Relaxed crystal structures

Ga3AsTe3 (Cm), relaxed in r2SCAN+rVV10:
{"group": "Cm", "cell": {"a": 13.666, "b": 4.096, "c": 7.171, "beta": 99.14}, "sites": [["Ga", "2a", 0, 0, 0], ["Ga", "2a", 0.2459, 0, 0.7782], ["Ga", "2a", 0.4976, 0, 0.5314], ["As", "2a", 0.4303, 0, 0.8297], ["Te", "2a", 0.1881, 0, 0.0973], ["Te", "2a", 0.6909, 0, 0.5482], ["Te", "2a", 0.9202, 0, 0.3224]]}

Ga3AsS3 (Cm), relaxed in r2SCAN+rVV10:
{"group": "Cm", "cell": {"a": 12.661, "b": 3.765, "c": 6.593, "beta": 99.62}, "sites": [["Ga", "2a", 0, 0, 0], ["Ga", "2a", 0.2228, 0, 0.7614], ["Ga", "2a", 0.4905, 0, 0.4933], ["As", "2a", 0.4176, 0, 0.8079], ["S", "2a", 0.1769, 0, 0.0694], ["S", "2a", 0.674, 0, 0.5486], ["S", "2a", 0.927, 0, 0.3037]]}
